Relaxed point defects in LaSiTe3 (P21/c)

Each is one defect in a periodic cell, named by the atoms that it adds and removes. Nearby atoms may have rearranged, and its site needn't be the most stable one. Unless it was free, the lattice is the bulk crystal's, which may come from another functional.

Si in place of one Te atom (La12Si13Te35, charge -2), relaxed in r2SCAN+rVV10:
60
Lattice="-7.3719 8.4624 0.0007 -7.6982 0 -10.2878 -7.0456 -8.4624 10.2893" pbc="T T T"
Te -10.23 2.651 -9.663
La -7.913 1.037 -7.677
La -10.981 5.268 -7.637
Te -13.986 4.028 -7.435
Te -8.777 -1.53 -5.782
Te -10.116 2.636 -5.78
Si -11.763 0.716 -5.727
Te -12.318 -2.753 -4.573
Te -13.83 1.634 -4.602
Te -6.413 1.64 -4.54
Te -12.356 5.738 -4.442
Si -10.735 7.615 -4.449
Si -10.74 -0.728 -4.227
Te -15.855 4.432 -2.882
Te -8.44 4.45 -2.834
La -7.755 -0.862 -2.651
La -11.445 -5.277 -2.607
La -14.232 -0.966 -2.585
La -11.357 2.955 -2.557
Te -17.387 0.24 -2.328
Te -2.753 0.233 -2.28
Si -10.496 0.072 -2.145
Te -13.645 -6.914 -0.655
Te -6.279 1.521 -0.683
Si -15.31 3.48 -0.651
Si -15.268 -4.998 -0.647
Te -12.108 -2.591 -0.624
Te -13.653 1.607 -0.612
Si -7.896 3.424 -0.63
Te -12.152 5.773 -0.608
Te -9.933 -5.829 0.625
Si -14.143 -3.438 0.633
Si -6.821 -3.403 0.605
Te -8.486 -1.523 0.609
Si -6.809 5.023 0.635
Te -8.451 6.909 0.646
Te -15.806 -1.563 0.661
Te -9.883 2.608 0.658
Te -19.325 -0.225 2.316
Te -11.983 -0.224 2.299
Te -4.593 -0.203 2.289
La -10.648 -3.191 2.564
La -14.978 1.039 2.577
La -7.559 1.048 2.562
La -10.735 5.281 2.552
Te -6.373 -4.449 2.835
Te -13.645 -4.461 2.855
Si -11.448 -7.698 4.544
Te -9.795 -5.803 4.53
Te -8.34 -1.604 4.486
Si -11.432 0.789 4.504
Te -9.798 2.681 4.481
Te -15.733 -1.584 4.566
Te -11.97 -2.664 5.79
Si -10.312 -0.776 5.786
Te -13.457 1.59 5.751
Te -8.106 -3.932 7.457
La -11.081 -5.263 7.723
La -14.214 -1.052 7.712
Te -11.846 -2.612 9.665

Si in place of one Te atom (La12Si13Te35, charge -4), loosely relaxed in r2SCAN+rVV10:
60
Lattice="-7.3719 8.4624 0.0007 -7.6982 0 -10.2878 -7.0456 -8.4624 10.2893" pbc="T T T"
Te -10.246 2.745 -9.723
La -8.202 0.948 -7.74
La -10.98 5.32 -7.693
Te -13.92 4.069 -7.408
Si -11.978 1.003 -6.086
Te -8.808 -1.663 -5.872
Te -10.139 2.759 -5.827
Si -10.815 -0.603 -4.769
Te -12.41 -2.564 -4.562
Si -10.717 7.606 -4.466
Te -6.448 1.496 -4.435
Te -12.331 5.707 -4.431
Te -13.865 1.691 -4.173
Te -8.389 4.383 -2.839
Te -15.971 4.493 -2.785
La -11.516 -5.216 -2.642
La -14.47 -0.927 -2.524
Te -10.093 0.211 -2.496
La -7.033 -1.206 -2.354
La -11.452 3.193 -2.361
Te -2.783 0.174 -2.265
Te -17.564 0.272 -2.247
Te -13.682 -6.941 -0.66
Si -15.244 -4.988 -0.664
Te -12.145 -2.607 -0.603
Te -6.163 1.518 -0.581
Si -7.851 3.347 -0.632
Si -12.228 5.759 -0.636
Te -13.698 1.588 -0.478
Si -15.304 3.556 -0.545
Si -6.669 -3.293 0.546
Te -8.448 6.798 0.541
Te -9.806 2.448 0.622
Si -6.778 4.962 0.623
Te -9.994 -5.811 0.667
Si -14.133 -3.458 0.666
Te -15.809 -1.577 0.677
Te -8.422 -1.429 0.79
Te -4.152 -0.347 1.887
La -10.955 5.111 2.199
Te -12.033 -0.288 2.348
Te -19.461 -0.234 2.346
La -10.565 -3.208 2.596
La -14.995 1.069 2.594
Te -13.597 -4.58 2.824
La -6.976 0.947 2.836
Te -6.522 -4.439 2.887
Si -11.424 0.813 4.499
Te -9.815 2.708 4.455
Si -11.514 -7.737 4.562
Te -9.849 -5.852 4.562
Te -15.716 -1.613 4.562
Te -8.35 -1.585 4.632
Te -11.983 -2.694 5.791
Si -10.376 -0.755 5.833
Te -13.469 1.558 5.76
Te -8.087 -3.968 7.426
La -11.098 -5.3 7.73
La -14.231 -1.093 7.718
Te -11.839 -2.633 9.64

Si in place of one Te atom (La12Si13Te35, charge +1, atomic moments summing to 0.4 μB), relaxed in r2SCAN+rVV10:
60
Lattice="-7.3719 8.4624 0.0007 -7.6982 0 -10.2878 -7.0456 -8.4624 10.2893" pbc="T T T"
Te -10.259 2.589 -9.592
La -7.883 1.07 -7.664
La -11.055 5.265 -7.696
Te -14.042 3.92 -7.375
Te -8.734 -1.525 -5.733
Te -10.151 2.701 -5.707
Si -11.819 0.84 -5.536
Te -12.312 -2.728 -4.487
Te -6.407 1.603 -4.532
Te -12.378 5.834 -4.507
Si -10.685 7.689 -4.468
Si -10.706 -0.795 -4.355
Te -13.822 1.755 -4.149
Te -15.902 4.549 -2.914
Te -8.241 4.47 -2.863
La -14.592 -1.264 -2.582
La -7.208 -1.007 -2.579
La -11.403 -5.315 -2.55
La -11.227 3.415 -2.548
Te -17.503 0.18 -2.334
Te -2.735 0.259 -2.282
Te -10.179 0.283 -2.176
Si -13.652 1.465 -1.481
Si -15.051 3.326 -0.892
Te -13.6 -6.885 -0.579
Si -15.309 -5.052 -0.579
Te -12.179 -2.714 -0.613
Te -4.748 -2.427 -0.593
Te -6.325 1.52 -0.585
Si -7.903 3.468 -0.607
Si -6.713 -3.548 0.502
Te -8.466 -1.735 0.542
Te -17.008 2.537 0.54
Te -15.792 -1.488 0.643
Te -10.035 2.776 0.557
Si -14.219 -3.435 0.658
Si -6.833 5.022 0.729
Te -8.443 6.94 0.69
Te -11.974 -0.179 2.195
Te -19.288 -0.181 2.294
La -7.865 0.969 2.386
La -10.676 -3.234 2.487
Te -4.812 -0.118 2.549
La -10.718 5.39 2.601
Te -6.221 -4.56 2.731
La -15.013 0.976 2.753
Te -13.693 -4.411 2.886
Si -11.441 0.807 4.438
Si -11.423 -7.655 4.517
Te -9.816 -5.732 4.512
Te -8.316 -1.607 4.484
Te -9.787 2.691 4.464
Te -15.74 -1.664 4.585
Si -10.345 -0.79 5.716
Te -11.996 -2.657 5.784
Te -13.431 1.604 5.761
Te -8.179 -4.153 7.458
La -11.206 -5.266 7.739
La -14.136 -0.991 7.76
Te -11.858 -2.641 9.747

Si in place of one Te atom (La12Si13Te35, charge -1, atomic moments summing to 0.4 μB), loosely relaxed in r2SCAN+rVV10:
60
Lattice="-7.3719 8.4624 0.0007 -7.6982 0 -10.2878 -7.0456 -8.4624 10.2893" pbc="T T T"
Te -10.216 2.655 -9.646
La -7.906 1.03 -7.678
La -10.977 5.266 -7.65
Te -13.979 4.021 -7.43
Te -8.74 -1.578 -5.777
Si -11.75 0.707 -5.708
Te -10.106 2.623 -5.747
Te -12.34 -2.745 -4.557
Te -13.808 1.623 -4.573
Te -6.413 1.627 -4.531
Te -12.344 5.75 -4.469
Si -10.714 7.635 -4.456
Si -10.711 -0.812 -4.284
Te -15.86 4.408 -2.878
Te -8.45 4.448 -2.834
La -11.457 -5.291 -2.596
La -14.362 -0.983 -2.592
La -7.46 -0.987 -2.631
La -11.403 3.037 -2.526
Te -17.443 0.229 -2.313
Te -2.755 0.227 -2.273
Si -10.342 0.135 -2.232
Te -6.279 1.53 -0.66
Te -12.246 5.833 -0.663
Te -13.646 -6.917 -0.643
Si -15.261 -4.997 -0.647
Te -12.124 -2.596 -0.648
Te -13.669 1.592 -0.608
Si -7.903 3.432 -0.627
Si -15.334 3.462 -0.636
Te -9.957 -5.839 0.636
Si -14.157 -3.41 0.625
Si -6.871 -3.395 0.61
Te -15.818 -1.543 0.65
Te -8.523 -1.504 0.597
Te -9.915 2.636 0.638
Si -6.814 5.024 0.644
Te -8.462 6.908 0.646
Te -19.324 -0.227 2.315
Te -11.988 -0.224 2.295
Te -4.586 -0.205 2.305
La -10.644 -3.188 2.583
La -14.974 1.048 2.588
La -7.567 1.059 2.566
La -10.722 5.291 2.551
Te -13.641 -4.445 2.835
Te -6.367 -4.421 2.834
Si -11.443 -7.691 4.538
Te -9.795 -5.795 4.533
Te -8.333 -1.587 4.505
Si -11.439 0.792 4.498
Te -9.804 2.686 4.48
Te -15.727 -1.59 4.559
Te -11.977 -2.672 5.789
Si -10.33 -0.777 5.783
Te -13.46 1.594 5.75
Te -8.11 -3.956 7.448
La -11.089 -5.264 7.729
La -14.207 -1.052 7.715
Te -11.853 -2.615 9.673

Si in place of one Te atom (La12Si13Te35, charge -3, atomic moments summing to 0.5 μB), loosely relaxed in r2SCAN+rVV10:
60
Lattice="-7.3719 8.4624 0.0007 -7.6982 0 -10.2878 -7.0456 -8.4624 10.2893" pbc="T T T"
Te -10.239 2.654 -9.692
La -8.026 0.992 -7.696
La -10.968 5.275 -7.692
Te -13.955 4.081 -7.407
Si -11.988 0.92 -6.077
Te -8.801 -1.645 -5.886
Te -10.151 2.695 -5.843
Si -10.811 -0.647 -4.748
Te -12.377 -2.626 -4.561
Te -6.448 1.503 -4.466
Si -10.71 7.613 -4.462
Te -12.335 5.717 -4.426
Te -13.8 1.673 -4.303
Te -8.42 4.414 -2.852
Te -15.908 4.496 -2.818
La -11.471 -5.234 -2.623
La -14.454 -0.972 -2.558
Te -10.125 0.233 -2.491
La -7.024 -1.159 -2.347
Te -2.789 0.186 -2.264
Te -17.518 0.256 -2.259
La -11.454 3.25 -2.341
Te -13.645 -6.935 -0.644
Si -15.257 -5.023 -0.646
Te -12.156 -2.614 -0.609
Te -6.185 1.578 -0.589
Si -7.879 3.403 -0.637
Si -15.281 3.565 -0.569
Te -13.701 1.585 -0.532
Si -12.199 5.889 -0.491
Te -9.968 -5.785 0.64
Si -6.683 -3.299 0.588
Te -9.821 2.454 0.622
Si -6.814 5.011 0.638
Te -8.457 6.876 0.573
Si -14.147 -3.466 0.655
Te -15.814 -1.586 0.661
Te -8.467 -1.457 0.759
Te -4.493 -0.497 1.858
Te -12.035 -0.274 2.336
Te -19.374 -0.233 2.328
La -10.877 5.097 2.319
La -10.576 -3.198 2.602
La -15.009 1.059 2.58
La -7.172 0.989 2.745
Te -13.595 -4.53 2.84
Te -6.498 -4.461 2.887
Si -11.429 0.793 4.503
Te -9.787 2.667 4.474
Si -11.487 -7.724 4.556
Te -9.834 -5.836 4.558
Te -15.718 -1.61 4.561
Te -8.327 -1.59 4.615
Te -11.978 -2.69 5.804
Si -10.356 -0.769 5.825
Te -13.454 1.571 5.77
Te -8.097 -3.988 7.444
La -11.094 -5.295 7.728
La -14.224 -1.073 7.723
Te -11.851 -2.637 9.657

Te in place of one La atom (La11Si12Te37, charge +1), relaxed in r2SCAN+rVV10:
60
Lattice="-7.3719 8.4624 0.0007 -7.6982 0 -10.2878 -7.0456 -8.4624 10.2893" pbc="T T T"
Te -10.243 2.572 -9.592
Te -7.865 0.989 -8.162
La -11.054 5.275 -7.684
Te -14.041 4.019 -7.396
Te -8.601 -1.539 -5.833
Si -11.701 0.823 -5.835
Te -10.064 2.706 -5.823
Si -10.607 -0.759 -4.552
Te -13.738 1.569 -4.561
Te -12.27 -2.652 -4.5
Te -12.313 5.788 -4.508
Si -10.694 7.693 -4.54
Te -6.403 1.645 -4.448
Te -15.75 4.472 -2.892
Te -8.489 4.444 -2.82
La -11.329 -5.249 -2.589
La -14.547 -1.043 -2.601
La -7.11 -1.006 -2.556
La -11.472 3.162 -2.592
Te -17.583 0.147 -2.287
Te -10.114 0.221 -2.313
Te -2.768 0.22 -2.322
Te -13.724 -6.924 -0.714
Si -15.269 3.438 -0.663
Si -15.357 -4.994 -0.633
Te -12.237 -2.643 -0.614
Te -13.659 1.521 -0.646
Te -6.27 1.566 -0.583
Si -7.944 3.429 -0.608
Te -12.177 5.803 -0.607
Te -9.932 -5.852 0.562
Te -8.477 -1.563 0.634
Te -8.462 6.921 0.59
Si -14.224 -3.466 0.684
Si -6.828 -3.45 0.652
Te -15.864 -1.563 0.66
Te -9.936 2.605 0.66
Si -6.812 5.001 0.658
Te -12.004 -0.24 2.306
Te -4.59 -0.236 2.272
Te -19.45 -0.118 2.28
La -10.686 -3.226 2.529
La -14.955 1.049 2.559
La -7.576 1.012 2.597
La -10.672 5.264 2.614
Te -13.747 -4.652 2.844
Te -6.303 -4.451 2.875
Si -11.494 -7.616 4.525
Te -9.782 -5.783 4.475
Te -15.714 -1.579 4.515
Te -8.368 -1.65 4.531
Si -11.457 0.774 4.523
Te -9.788 2.645 4.529
Te -12.053 -2.743 5.723
Si -10.393 -0.849 5.773
Te -13.435 1.623 5.83
Te -8.152 -4.013 7.436
La -11.153 -5.302 7.675
La -14.218 -1.089 7.656
Te -11.837 -2.688 9.689

Te in place of one La atom (La11Si12Te37, charge +3), relaxed in r2SCAN+rVV10:
60
Lattice="-7.3719 8.4624 0.0007 -7.6982 0 -10.2878 -7.0456 -8.4624 10.2893" pbc="T T T"
Te -10.236 2.539 -9.606
Te -7.733 1.008 -8.295
La -11.049 5.278 -7.738
Te -14.049 4.017 -7.448
Te -10.037 2.74 -5.887
Te -8.589 -1.54 -5.811
Si -11.678 0.854 -5.828
Te -13.726 1.589 -4.569
Si -10.732 7.672 -4.567
Te -12.276 -2.647 -4.5
Si -10.595 -0.77 -4.535
Te -12.338 5.742 -4.547
Te -6.434 1.649 -4.439
Te -15.663 4.425 -2.893
Te -8.547 4.361 -2.84
La -11.272 -5.224 -2.566
La -14.542 -1.042 -2.599
La -7.108 -1.021 -2.556
La -11.543 3.151 -2.554
Te -2.855 0.148 -2.313
Te -17.555 0.157 -2.267
Te -10.116 0.221 -2.296
Te -13.747 -6.949 -0.799
Si -15.363 -4.985 -0.641
Te -12.219 -2.62 -0.61
Te -13.642 1.5 -0.597
Te -6.229 1.579 -0.559
Si -15.239 3.433 -0.635
Si -7.954 3.413 -0.606
Te -12.167 5.841 -0.59
Te -9.918 -5.832 0.575
Te -8.469 -1.559 0.619
Si -6.824 5.039 0.609
Te -8.486 6.934 0.572
Si -14.2 -3.463 0.675
Si -6.808 -3.433 0.677
Te -15.854 -1.575 0.652
Te -9.937 2.602 0.674
Te -4.586 -0.233 2.278
Te -19.402 -0.103 2.25
Te -12.023 -0.228 2.363
La -10.669 -3.206 2.542
La -14.983 1.049 2.564
La -7.607 0.994 2.609
La -10.646 5.265 2.65
Te -13.739 -4.657 2.84
Te -6.299 -4.448 2.9
Si -11.519 -7.596 4.526
Te -9.793 -5.781 4.498
Te -15.737 -1.585 4.503
Te -8.385 -1.641 4.544
Si -11.47 0.792 4.582
Te -9.787 2.65 4.562
Te -12.081 -2.741 5.714
Si -10.404 -0.848 5.806
Te -13.442 1.647 5.921
Te -8.159 -4.007 7.436
La -14.286 -1.143 7.612
La -11.154 -5.307 7.672
Te -11.854 -2.646 9.649

Te in place of one La atom (La11Si12Te37, charge -1), loosely relaxed in r2SCAN+rVV10:
60
Lattice="-7.3719 8.4624 0.0007 -7.6982 0 -10.2878 -7.0456 -8.4624 10.2893" pbc="T T T"
Te -10.3 2.705 -9.747
Te -8.424 0.318 -7.669
La -10.852 5.271 -7.671
Te -13.896 4.028 -7.42
Si -11.705 0.831 -5.866
Te -8.653 -1.713 -5.725
Te -10.021 2.669 -5.729
Te -12.376 -2.673 -4.565
Te -13.738 1.573 -4.57
Si -10.721 -0.792 -4.536
Te -12.28 5.849 -4.491
Si -10.599 7.727 -4.483
Te -6.301 1.581 -4.426
Te -15.84 4.525 -2.939
Te -8.499 4.539 -2.767
La -11.532 -5.269 -2.61
La -14.569 -1.063 -2.602
La -11.457 3.17 -2.615
La -7.076 -0.998 -2.518
Te -17.531 0.239 -2.342
Te -10.148 0.191 -2.326
Te -2.703 0.236 -2.254
Te -12.205 -2.614 -0.679
Te -13.724 1.575 -0.701
Si -15.305 3.514 -0.715
Te -13.586 -6.984 -0.636
Si -15.227 -5.105 -0.606
Te -6.26 1.587 -0.594
Si -7.928 3.446 -0.605
Te -12.192 5.796 -0.609
Te -9.971 -5.706 0.503
Si -6.869 -3.414 0.637
Te -15.804 -1.659 0.572
Te -8.479 -1.503 0.636
Te -9.935 2.578 0.62
Si -14.129 -3.529 0.67
Si -6.761 4.995 0.656
Te -8.551 6.799 0.655
Te -12.124 -0.179 2.255
Te -4.657 -0.248 2.265
Te -18.858 -0.122 2.267
La -10.825 -3.148 2.538
La -15.297 0.965 2.496
La -7.569 1.064 2.594
La -10.861 5.185 2.552
Te -13.652 -4.571 2.842
Te -6.403 -4.546 2.81
Si -11.489 0.787 4.448
Si -11.352 -7.602 4.528
Te -9.771 -5.657 4.546
Te -8.369 -1.6 4.495
Te -9.817 2.673 4.487
Te -15.619 -1.617 4.594
Si -10.382 -0.784 5.739
Te -13.473 1.639 5.705
Te -12.004 -2.685 5.767
Te -8.015 -4.057 7.451
La -14.134 -0.966 7.656
La -11.041 -5.242 7.765
Te -11.896 -2.55 9.647

Te in place of one La atom (La11Si12Te37, charge -3), loosely relaxed in r2SCAN+rVV10:
60
Lattice="-7.3719 8.4624 0.0007 -7.6982 0 -10.2878 -7.0456 -8.4624 10.2893" pbc="T T T"
Te -10.444 2.842 -9.839
Te -8.255 0.54 -7.932
La -10.904 5.306 -7.67
Te -13.891 3.994 -7.459
Si -11.578 0.787 -5.903
Te -10.099 2.78 -5.711
Te -8.657 -2.013 -5.541
Si -10.613 -0.859 -4.555
Te -13.687 1.482 -4.632
Te -12.399 -2.644 -4.541
Te -6.33 1.57 -4.455
Te -12.317 5.903 -4.509
Si -10.62 7.757 -4.47
Te -15.774 4.382 -2.868
Te -8.546 4.527 -2.755
La -11.56 3.204 -2.683
La -11.514 -5.265 -2.643
La -14.529 -1.058 -2.593
La -7.23 -1.08 -2.612
Te -17.504 0.242 -2.328
Te -10.196 0.238 -2.342
Te -2.737 0.273 -2.241
Te -13.576 -6.939 -0.729
Te -12.206 -2.658 -0.666
Si -15.281 -5.107 -0.595
Te -13.647 1.501 -0.643
Te -6.342 1.558 -0.644
Si -15.271 3.408 -0.636
Si -7.951 3.471 -0.583
Te -12.201 5.811 -0.635
Te -9.962 -5.757 0.576
Si -6.832 -3.462 0.642
Te -15.792 -1.645 0.606
Te -8.478 -1.564 0.638
Si -14.15 -3.549 0.684
Te -9.939 2.611 0.671
Si -6.801 5.052 0.657
Te -8.525 6.922 0.697
Te -4.609 -0.238 2.226
Te -12.094 -0.218 2.281
Te -18.85 -0.092 2.257
La -10.802 -3.182 2.55
La -15.253 0.975 2.533
La -7.545 1.039 2.575
La -10.727 5.247 2.637
Te -6.317 -4.538 2.828
Te -13.639 -4.561 2.861
Si -11.37 -7.588 4.52
Te -8.381 -1.618 4.498
Si -11.466 0.782 4.455
Te -9.796 2.665 4.507
Te -9.77 -5.655 4.575
Te -15.644 -1.614 4.609
Te -13.462 1.626 5.698
Te -12.025 -2.659 5.761
Si -10.374 -0.783 5.76
Te -8.031 -4.027 7.465
La -11.11 -5.198 7.744
La -14.204 -0.967 7.675
Te -11.947 -2.497 9.61

Te in place of one La atom (La11Si12Te37, charge -5), loosely relaxed in r2SCAN+rVV10:
60
Lattice="-7.3719 8.4624 0.0007 -7.6982 0 -10.2878 -7.0456 -8.4624 10.2893" pbc="T T T"
Te -10.373 2.838 -9.775
La -11.064 5.424 -7.786
Te -13.954 3.978 -7.503
Te -8.144 0.84 -7.387
Si -10.396 0.736 -6.526
Te -10.576 3.098 -5.755
Te -8.641 -2.225 -5.6
Si -10.506 -0.767 -4.713
Te -12.342 -2.534 -4.592
Te -13.815 1.331 -4.605
Te -12.35 6.009 -4.553
Si -10.614 7.814 -4.462
Te -6.255 1.682 -4.326
La -11.844 3.134 -2.848
Te -8.624 4.314 -2.823
Te -15.771 4.355 -2.846
La -11.562 -5.223 -2.678
La -14.544 -0.984 -2.655
La -7.232 -1.074 -2.627
Te -10.121 0.329 -2.476
Te -17.575 0.248 -2.294
Te -2.739 0.283 -2.212
Te -13.614 -6.939 -0.689
Te -12.193 -2.599 -0.683
Te -12.235 5.714 -0.707
Si -15.24 -5.054 -0.553
Te -13.659 1.485 -0.591
Te -6.263 1.455 -0.614
Si -7.957 3.305 -0.643
Si -15.278 3.401 -0.606
Te -8.619 6.719 0.55
Te -9.981 -5.754 0.591
Si -6.84 -3.466 0.648
Te -15.827 -1.585 0.601
Si -6.935 4.948 0.592
Si -14.139 -3.449 0.699
Te -8.463 -1.552 0.659
Te -9.856 2.445 0.743
Te -4.46 -0.282 2.191
Te -12.147 -0.234 2.324
Te -18.975 0.023 2.305
La -10.817 -3.161 2.551
La -15.245 1.007 2.574
La -10.645 5.166 2.553
La -7.392 0.974 2.71
Te -6.309 -4.52 2.844
Te -13.663 -4.384 2.903
Te -8.452 -1.677 4.522
Si -11.497 0.753 4.495
Te -9.836 2.635 4.539
Si -11.37 -7.505 4.573
Te -9.749 -5.594 4.586
Te -15.69 -1.601 4.594
Te -13.507 1.544 5.743
Te -12.066 -2.694 5.839
Si -10.426 -0.813 5.808
Te -7.99 -4.006 7.49
La -11.052 -5.183 7.831
La -14.335 -1.139 7.778
Te -11.991 -2.533 9.675

Te in place of one La atom (La11Si12Te37, charge +2, atomic moments summing to 0.6 μB), relaxed in r2SCAN+rVV10:
60
Lattice="-7.3719 8.4624 0.0007 -7.6982 0 -10.2878 -7.0456 -8.4624 10.2893" pbc="T T T"
Te -10.228 2.548 -9.6
Te -7.749 1.003 -8.275
La -11.053 5.267 -7.713
Te -14.046 4.018 -7.429
Te -8.599 -1.54 -5.814
Si -11.688 0.831 -5.826
Te -10.062 2.724 -5.85
Te -13.738 1.571 -4.569
Si -10.722 7.677 -4.565
Te -12.277 -2.652 -4.493
Si -10.601 -0.769 -4.533
Te -6.421 1.646 -4.454
Te -12.339 5.766 -4.535
Te -15.678 4.445 -2.891
Te -8.535 4.38 -2.836
La -11.269 -5.221 -2.569
La -14.541 -1.04 -2.599
La -7.11 -1.007 -2.556
La -11.528 3.155 -2.584
Te -17.558 0.157 -2.267
Te -10.115 0.228 -2.298
Te -2.835 0.174 -2.324
Te -13.754 -6.943 -0.792
Si -15.369 -4.976 -0.652
Te -12.219 -2.621 -0.608
Te -13.647 1.506 -0.612
Te -6.251 1.58 -0.571
Si -15.243 3.435 -0.643
Si -7.96 3.419 -0.606
Te -12.173 5.82 -0.599
Te -9.921 -5.826 0.574
Te -8.47 -1.563 0.629
Si -6.821 5.021 0.626
Te -8.475 6.927 0.58
Si -14.204 -3.468 0.67
Si -6.813 -3.443 0.673
Te -15.859 -1.581 0.654
Te -9.942 2.604 0.676
Te -19.399 -0.112 2.25
Te -4.587 -0.236 2.277
Te -12.018 -0.226 2.361
La -10.674 -3.202 2.544
La -14.975 1.049 2.554
La -7.595 1.002 2.603
La -10.655 5.264 2.647
Te -13.738 -4.658 2.832
Te -6.297 -4.453 2.896
Si -11.506 -7.602 4.518
Te -9.784 -5.78 4.486
Te -15.728 -1.58 4.503
Te -8.38 -1.638 4.538
Si -11.464 0.788 4.58
Te -9.784 2.647 4.554
Te -12.063 -2.744 5.718
Si -10.397 -0.848 5.804
Te -13.433 1.643 5.919
Te -8.171 -3.997 7.426
La -14.278 -1.142 7.62
La -11.161 -5.304 7.668
Te -11.851 -2.664 9.663

Te in place of one La atom (La11Si12Te37, charge -2, atomic moments summing to 0.6 μB), relaxed in r2SCAN+rVV10:
60
Lattice="-7.3719 8.4624 0.0007 -7.6982 0 -10.2878 -7.0456 -8.4624 10.2893" pbc="T T T"
Te -10.402 2.783 -9.805
Te -8.008 0.357 -7.913
La -10.863 5.261 -7.651
Te -13.901 4.022 -7.442
Si -11.675 0.814 -5.835
Te -10.096 2.725 -5.69
Te -8.699 -1.828 -5.646
Te -13.764 1.527 -4.592
Te -12.404 -2.665 -4.53
Si -10.687 -0.824 -4.522
Te -6.322 1.577 -4.48
Te -12.312 5.898 -4.506
Si -10.604 7.744 -4.47
Te -15.808 4.46 -2.914
Te -8.517 4.51 -2.772
La -11.522 3.194 -2.672
La -11.501 -5.263 -2.616
La -14.558 -1.059 -2.592
La -7.182 -1.029 -2.597
Te -17.529 0.232 -2.33
Te -10.197 0.221 -2.307
Te -2.724 0.259 -2.24
Te -13.6 -6.963 -0.688
Te -12.216 -2.636 -0.663
Te -13.698 1.549 -0.676
Si -15.29 3.48 -0.683
Si -15.28 -5.106 -0.603
Te -6.3 1.548 -0.633
Si -7.94 3.434 -0.605
Te -12.197 5.82 -0.623
Te -9.97 -5.714 0.531
Si -6.85 -3.425 0.639
Te -15.799 -1.666 0.594
Te -8.485 -1.528 0.638
Si -6.786 5.003 0.642
Si -14.149 -3.554 0.675
Te -9.933 2.602 0.661
Te -8.545 6.841 0.678
Te -18.704 -0.092 2.249
Te -12.125 -0.196 2.281
Te -4.577 -0.22 2.262
La -10.826 -3.159 2.544
La -15.299 0.964 2.512
La -7.541 1.046 2.585
La -10.799 5.221 2.621
Te -13.664 -4.6 2.849
Te -6.366 -4.536 2.817
Si -11.341 -7.592 4.522
Te -8.389 -1.611 4.491
Si -11.488 0.788 4.464
Te -9.807 2.66 4.5
Te -9.772 -5.642 4.558
Te -15.624 -1.615 4.62
Te -13.465 1.64 5.727
Te -12.03 -2.675 5.758
Si -10.388 -0.788 5.751
Te -8.033 -4.039 7.46
La -14.184 -0.977 7.667
La -11.084 -5.211 7.753
Te -11.936 -2.511 9.63

Te in place of one La atom (La11Si12Te37, charge -4, atomic moments summing to 0.6 μB), loosely relaxed in r2SCAN+rVV10:
60
Lattice="-7.3719 8.4624 0.0007 -7.6982 0 -10.2878 -7.0456 -8.4624 10.2893" pbc="T T T"
Te -10.394 2.848 -9.802
La -11.051 5.421 -7.791
Te -8.243 0.811 -7.47
Te -13.922 3.965 -7.484
Si -10.522 0.692 -6.501
Te -10.401 3.061 -5.761
Te -8.628 -2.2 -5.601
Si -10.51 -0.796 -4.684
Te -12.345 -2.543 -4.591
Te -13.755 1.353 -4.614
Te -12.358 5.986 -4.546
Si -10.628 7.796 -4.473
Te -6.296 1.665 -4.355
La -11.808 3.143 -2.833
Te -15.765 4.366 -2.841
Te -8.632 4.391 -2.774
La -11.555 -5.233 -2.665
La -14.54 -0.969 -2.66
La -7.203 -1.065 -2.598
Te -10.112 0.322 -2.47
Te -17.57 0.247 -2.294
Te -2.758 0.262 -2.219
Te -13.627 -6.94 -0.702
Te -12.197 -2.602 -0.678
Te -12.215 5.708 -0.673
Si -15.259 -5.056 -0.581
Te -13.659 1.497 -0.598
Te -6.277 1.496 -0.612
Si -7.963 3.35 -0.614
Si -15.285 3.407 -0.603
Te -9.983 -5.765 0.592
Te -15.817 -1.591 0.603
Si -6.894 4.972 0.623
Te -8.556 6.793 0.646
Si -14.146 -3.471 0.683
Si -6.843 -3.462 0.656
Te -8.458 -1.541 0.659
Te -9.867 2.468 0.745
Te -4.488 -0.29 2.158
Te -12.127 -0.231 2.313
Te -19.035 -0.006 2.294
La -10.787 -3.165 2.552
La -15.228 1.001 2.57
La -10.683 5.168 2.571
La -7.414 0.98 2.725
Te -6.327 -4.518 2.856
Te -13.634 -4.448 2.874
Te -8.446 -1.667 4.532
Si -11.494 0.754 4.494
Te -9.833 2.634 4.545
Si -11.397 -7.532 4.558
Te -9.765 -5.627 4.582
Te -15.695 -1.61 4.583
Te -13.507 1.551 5.733
Te -12.069 -2.696 5.822
Si -10.428 -0.814 5.811
Te -8.001 -3.998 7.471
La -11.063 -5.193 7.805
La -14.309 -1.096 7.757
Te -11.982 -2.524 9.657
